Relaxed structures from a DFT study of an adlayer of atomic F on Ni(111)

They can include metastable forms and reference structures, such as a clean host or a free molecule. Learned potentials proposed many of the starting structures, and made any amorphous part.

A slab (F14Ni64, net moment 48.4 μB), relaxed in rev-vdW-DF2 with the first 32 atoms held:
78
Lattice="9.8909 0 0 -4.9455 8.5658 0 0 0 20" pbc="T T F"
Ni 0 0 6
Ni 2.473 0 6
Ni 4.946 0 6
Ni 7.418 0 6
Ni -1.236 2.141 6
Ni 1.236 2.141 6
Ni 3.709 2.141 6
Ni 6.182 2.141 6
Ni -2.473 4.283 6
Ni 0 4.283 6
Ni 2.473 4.283 6
Ni 4.946 4.283 6
Ni -3.709 6.424 6
Ni -1.236 6.424 6
Ni 1.236 6.424 6
Ni 3.709 6.424 6
Ni 0 1.428 8.019
Ni 2.473 1.428 8.019
Ni 4.946 1.428 8.019
Ni 7.418 1.428 8.019
Ni -1.236 3.569 8.019
Ni 1.236 3.569 8.019
Ni 3.709 3.569 8.019
Ni 6.182 3.569 8.019
Ni -2.473 5.71 8.019
Ni 0 5.71 8.019
Ni 2.473 5.71 8.019
Ni 4.946 5.71 8.019
Ni -3.709 7.852 8.019
Ni -1.236 7.852 8.019
Ni 1.236 7.852 8.019
Ni 3.709 7.852 8.019
Ni 1.227 0.721 10.04
Ni 3.716 0.709 10.038
Ni 6.203 0.704 10.021
Ni 2.472 2.858 10.048
Ni 4.955 2.855 10.038
Ni 7.427 2.852 10.049
Ni -1.216 4.987 10.021
Ni 3.699 5.004 10.04
Ni 6.189 4.992 10.038
Ni -2.463 7.137 10.038
Ni 0.009 7.135 10.049
Ni 4.945 7.14 10.048
Ni 8.658 0.709 10.071
Ni 0.007 2.858 10.07
Ni 1.24 4.992 10.071
Ni 2.48 7.141 10.07
Ni 3.72 2.139 11.996
Ni 6.182 2.185 12.032
Ni 5.012 4.247 12.03
Ni 7.383 4.266 12.033
Ni -3.698 6.421 11.996
Ni -1.236 6.469 12.033
Ni -2.406 8.531 12.03
Ni -0.036 8.548 12.033
Ni 7.397 0.016 12.112
Ni -1.235 2.144 12.057
Ni 1.258 2.128 12.079
Ni -0.021 4.299 12.112
Ni 2.499 4.276 12.079
Ni 1.238 6.427 12.057
Ni 3.731 6.411 12.079
Ni -4.919 8.559 12.079
F 2.546 1.343 13.405
F 0.001 1.431 13.43
F 4.96 1.421 13.381
F 7.351 1.51 13.434
F -1.337 3.591 13.434
F 1.25 3.566 13.444
F 3.823 3.552 13.406
F 5.02 5.626 13.405
F -2.458 5.705 13.382
F 2.474 5.714 13.43
F -0.067 5.793 13.434
F -3.595 7.835 13.406
F 3.723 7.848 13.443
F 1.136 7.874 13.434

A slab (F16Ni64, net moment 50.1 μB), relaxed in rev-vdW-DF2 with the first 32 atoms held:
80
Lattice="9.8909 0 0 -4.9455 8.5658 0 0 0 20" pbc="T T F"
Ni 0 0 6
Ni 2.473 0 6
Ni 4.946 0 6
Ni 7.418 0 6
Ni -1.236 2.141 6
Ni 1.236 2.141 6
Ni 3.709 2.141 6
Ni 6.182 2.141 6
Ni -2.473 4.283 6
Ni 0 4.283 6
Ni 2.473 4.283 6
Ni 4.946 4.283 6
Ni -3.709 6.424 6
Ni -1.236 6.424 6
Ni 1.236 6.424 6
Ni 3.709 6.424 6
Ni 0 1.428 8.019
Ni 2.473 1.428 8.019
Ni 4.946 1.428 8.019
Ni 7.418 1.428 8.019
Ni -1.236 3.569 8.019
Ni 1.236 3.569 8.019
Ni 3.709 3.569 8.019
Ni 6.182 3.569 8.019
Ni -2.473 5.71 8.019
Ni 0 5.71 8.019
Ni 2.473 5.71 8.019
Ni 4.946 5.71 8.019
Ni -3.709 7.852 8.019
Ni -1.236 7.852 8.019
Ni 1.236 7.852 8.019
Ni 3.709 7.852 8.019
Ni 1.24 0.711 10.049
Ni 3.713 0.712 10.049
Ni 6.186 0.712 10.049
Ni 8.659 0.712 10.049
Ni 0.004 2.853 10.049
Ni 2.476 2.853 10.049
Ni 4.949 2.853 10.049
Ni 7.422 2.853 10.049
Ni -1.232 4.994 10.048
Ni 1.24 4.994 10.049
Ni 3.713 4.995 10.048
Ni 6.186 4.994 10.049
Ni -2.469 7.136 10.049
Ni 0.003 7.136 10.049
Ni 2.476 7.136 10.049
Ni 4.949 7.136 10.049
Ni -0.001 0.002 12.054
Ni 2.472 0.001 12.055
Ni 4.944 0.001 12.054
Ni 7.417 0.001 12.055
Ni -1.238 2.143 12.055
Ni 1.235 2.142 12.054
Ni 3.708 2.143 12.055
Ni 6.18 2.142 12.054
Ni -2.473 4.285 12.055
Ni -0.001 4.283 12.054
Ni 2.472 4.284 12.054
Ni 4.944 4.284 12.055
Ni -1.238 6.424 12.054
Ni 1.235 6.425 12.054
Ni 3.707 6.425 12.054
Ni 6.179 6.426 12.054
F -0.003 1.429 13.417
F 2.471 1.429 13.416
F 4.943 1.429 13.416
F 7.415 1.43 13.417
F -1.239 3.571 13.416
F 1.235 3.57 13.415
F 3.707 3.571 13.417
F 6.18 3.571 13.416
F -2.475 5.712 13.417
F -0.001 5.711 13.416
F 2.471 5.712 13.416
F 4.944 5.713 13.417
F -3.713 7.854 13.416
F -1.239 7.853 13.415
F 1.233 7.853 13.416
F 3.706 7.854 13.415

A slab (F16Ni64, net moment 50.1 μB), relaxed in rev-vdW-DF2 with the first 32 atoms held:
80
Lattice="9.8909 0 0 -4.9455 8.5658 0 0 0 20" pbc="T T F"
Ni 0 0 6
Ni 2.473 0 6
Ni 4.946 0 6
Ni 7.418 0 6
Ni -1.236 2.141 6
Ni 1.236 2.141 6
Ni 3.709 2.141 6
Ni 6.182 2.141 6
Ni -2.473 4.283 6
Ni 0 4.283 6
Ni 2.473 4.283 6
Ni 4.946 4.283 6
Ni -3.709 6.424 6
Ni -1.236 6.424 6
Ni 1.236 6.424 6
Ni 3.709 6.424 6
Ni 0 1.428 8.019
Ni 2.473 1.428 8.019
Ni 4.946 1.428 8.019
Ni 7.418 1.428 8.019
Ni -1.236 3.569 8.019
Ni 1.236 3.569 8.019
Ni 3.709 3.569 8.019
Ni 6.182 3.569 8.019
Ni -2.473 5.71 8.019
Ni 0 5.71 8.019
Ni 2.473 5.71 8.019
Ni 4.946 5.71 8.019
Ni -3.709 7.852 8.019
Ni -1.236 7.852 8.019
Ni 1.236 7.852 8.019
Ni 3.709 7.852 8.019
Ni 1.237 0.714 10.051
Ni 3.709 0.714 10.052
Ni 6.181 0.714 10.052
Ni 8.655 0.714 10.052
Ni 0 2.855 10.053
Ni 2.473 2.855 10.052
Ni 4.945 2.855 10.052
Ni 7.418 2.855 10.053
Ni -1.236 4.997 10.052
Ni 1.236 4.997 10.052
Ni 3.709 4.996 10.051
Ni 6.182 4.996 10.052
Ni -2.472 7.138 10.052
Ni 0 7.139 10.052
Ni 2.472 7.138 10.052
Ni 4.945 7.138 10.052
Ni 0.001 0.001 12.058
Ni 2.473 0 12.059
Ni 4.946 0 12.058
Ni 7.417 0 12.058
Ni -1.236 2.141 12.059
Ni 1.236 2.142 12.058
Ni 3.709 2.141 12.059
Ni 6.182 2.141 12.059
Ni -2.473 4.282 12.058
Ni -0.001 4.284 12.059
Ni 2.473 4.282 12.057
Ni 4.945 4.282 12.058
Ni -3.709 6.425 12.058
Ni -1.236 6.424 12.058
Ni 1.237 6.425 12.059
Ni 3.709 6.424 12.055
F 0 1.428 13.42
F 2.472 1.428 13.42
F 4.945 1.428 13.42
F 7.419 1.428 13.42
F -1.237 3.569 13.42
F 1.237 3.569 13.419
F 3.709 3.57 13.419
F 6.181 3.569 13.42
F -2.473 5.711 13.419
F 0 5.712 13.42
F 2.474 5.711 13.418
F 4.945 5.711 13.418
F -3.709 7.852 13.42
F -1.236 7.851 13.419
F 1.236 7.852 13.42
F 3.709 7.851 13.417

A slab (F16Ni64, net moment 50.4 μB), relaxed in rev-vdW-DF2 with the first 32 atoms held:
80
Lattice="9.8909 0 0 -4.9455 8.5658 0 0 0 20" pbc="T T F"
Ni 0 0 6
Ni 2.473 0 6
Ni 4.946 0 6
Ni 7.418 0 6
Ni -1.236 2.141 6
Ni 1.236 2.141 6
Ni 3.709 2.141 6
Ni 6.182 2.141 6
Ni -2.473 4.283 6
Ni 0 4.283 6
Ni 2.473 4.283 6
Ni 4.946 4.283 6
Ni -3.709 6.424 6
Ni -1.236 6.424 6
Ni 1.236 6.424 6
Ni 3.709 6.424 6
Ni 0 1.428 8.019
Ni 2.473 1.428 8.019
Ni 4.946 1.428 8.019
Ni 7.418 1.428 8.019
Ni -1.236 3.569 8.019
Ni 1.236 3.569 8.019
Ni 3.709 3.569 8.019
Ni 6.182 3.569 8.019
Ni -2.473 5.71 8.019
Ni 0 5.71 8.019
Ni 2.473 5.71 8.019
Ni 4.946 5.71 8.019
Ni -3.709 7.852 8.019
Ni -1.236 7.852 8.019
Ni 1.236 7.852 8.019
Ni 3.709 7.852 8.019
Ni 1.237 0.713 10.047
Ni 3.71 0.713 10.047
Ni 6.183 0.713 10.046
Ni 8.655 0.713 10.047
Ni 0.001 2.855 10.047
Ni 2.474 2.855 10.047
Ni 4.946 2.855 10.047
Ni 7.419 2.855 10.047
Ni -1.236 4.996 10.047
Ni 1.237 4.996 10.047
Ni 3.71 4.996 10.047
Ni 6.183 4.996 10.047
Ni -2.472 7.138 10.047
Ni 0.001 7.137 10.047
Ni 2.473 7.137 10.048
Ni 4.946 7.137 10.047
Ni 1.239 2.14 12.05
Ni 0.002 4.282 12.05
Ni -3.707 6.423 12.05
Ni 0.003 8.564 12.05
Ni -1.234 2.14 12.052
Ni 3.712 2.14 12.051
Ni 6.184 2.14 12.05
Ni -2.47 4.282 12.051
Ni 2.475 4.282 12.051
Ni 4.948 4.282 12.052
Ni -1.234 6.423 12.052
Ni 1.239 6.423 12.053
Ni 3.711 6.423 12.052
Ni -4.943 8.564 12.051
Ni -2.47 8.564 12.052
Ni 2.475 8.564 12.051
F -1.233 2.139 13.79
F 1.24 2.139 13.788
F 3.712 2.139 13.789
F 6.185 2.139 13.788
F -2.469 4.281 13.789
F 0.003 4.281 13.788
F 2.476 4.281 13.789
F 4.949 4.281 13.79
F -3.706 6.422 13.788
F -1.233 6.423 13.79
F 1.24 6.423 13.791
F 3.712 6.422 13.791
F -4.942 8.564 13.789
F -2.469 8.564 13.79
F 0.003 8.564 13.788
F 2.476 8.564 13.789

A slab (F17Ni64, net moment 50.2 μB), relaxed in rev-vdW-DF2 with the first 32 atoms held:
81
Lattice="9.8909 0 0 -4.9455 8.5658 0 0 0 20" pbc="T T F"
Ni 0 0 6
Ni 2.473 0 6
Ni 4.946 0 6
Ni 7.418 0 6
Ni -1.236 2.141 6
Ni 1.236 2.141 6
Ni 3.709 2.141 6
Ni 6.182 2.141 6
Ni -2.473 4.283 6
Ni 0 4.283 6
Ni 2.473 4.283 6
Ni 4.946 4.283 6
Ni -3.709 6.424 6
Ni -1.236 6.424 6
Ni 1.236 6.424 6
Ni 3.709 6.424 6
Ni 0 1.428 8.019
Ni 2.473 1.428 8.019
Ni 4.946 1.428 8.019
Ni 7.418 1.428 8.019
Ni -1.236 3.569 8.019
Ni 1.236 3.569 8.019
Ni 3.709 3.569 8.019
Ni 6.182 3.569 8.019
Ni -2.473 5.71 8.019
Ni 0 5.71 8.019
Ni 2.473 5.71 8.019
Ni 4.946 5.71 8.019
Ni -3.709 7.852 8.019
Ni -1.236 7.852 8.019
Ni 1.236 7.852 8.019
Ni 3.709 7.852 8.019
Ni 3.707 0.704 10.023
Ni 6.201 0.718 10.041
Ni 8.675 0.702 10.039
Ni 4.938 2.821 9.998
Ni 7.48 2.826 10.02
Ni -1.228 5.005 9.999
Ni 3.678 5.003 10.032
Ni 6.221 5.008 10.013
Ni -2.488 7.118 10.011
Ni 4.945 7.128 10.034
Ni 1.234 0.721 10.051
Ni 2.477 2.844 10.071
Ni 0.029 2.853 10.073
Ni 1.237 5.01 10.062
Ni -0.007 7.125 10.069
Ni 2.48 7.123 10.062
F 5.612 3.95 11.576
Ni -2.502 8.497 11.944
Ni 7.48 0.055 12.008
Ni -1.193 2.079 12.04
Ni -0.129 4.325 11.981
Ni 2.436 4.32 12.026
Ni 0.007 8.531 11.993
Ni 4.961 8.514 12.026
Ni 3.705 2.033 12.076
Ni 6.292 2.142 12.101
Ni -1.413 6.414 12.073
Ni 3.788 6.371 12.088
Ni 1.242 2.045 12.209
Ni 1.356 6.483 12.15
F 5.628 6.051 12.642
F -1.939 4.558 12.842
F 3.708 3.554 13.295
F 1.104 3.711 13.372
F -0.031 6.05 13.43
F 4.536 1.005 13.518
F 1.751 7.901 13.529
F -2.348 7.536 13.624
F -1.183 2.276 13.899
F 6.215 3.031 13.925
F 4.863 8.302 13.894
F 1.886 1.426 13.952
F 3.551 5.941 13.971
Ni 5.098 4.746 14.061
Ni -2.03 3.864 14.74
Ni -3.466 8.437 14.987
F 6.512 5.22 15.231
F -0.833 4.17 15.978
F -3.554 8.171 16.692
